Relaxed crystal structures

In2O3 (R-3c), relaxed in PBE0:
{"group": "R-3c", "cell": {"a": 5.491, "c": 14.561}, "sites": [["In", "12c", 0, 0, 0.1432], ["O", "18e", 0.297, 0, 0.25]]}

Tl2O3 (R-3c), relaxed in PBE0:
{"group": "R-3c", "cell": {"a": 5.733, "c": 14.91}, "sites": [["Tl", "12c", 0, 0, 0.1391], ["O", "18e", 0.2943, 0, 0.25]]}

Rh2O3 (R-3c), relaxed in PBE0:
{"group": "R-3c", "cell": {"a": 5.105, "c": 13.843}, "sites": [["Rh", "12c", 0, 0, 0.152], ["O", "18e", 0.2998, 0, 0.25]]}
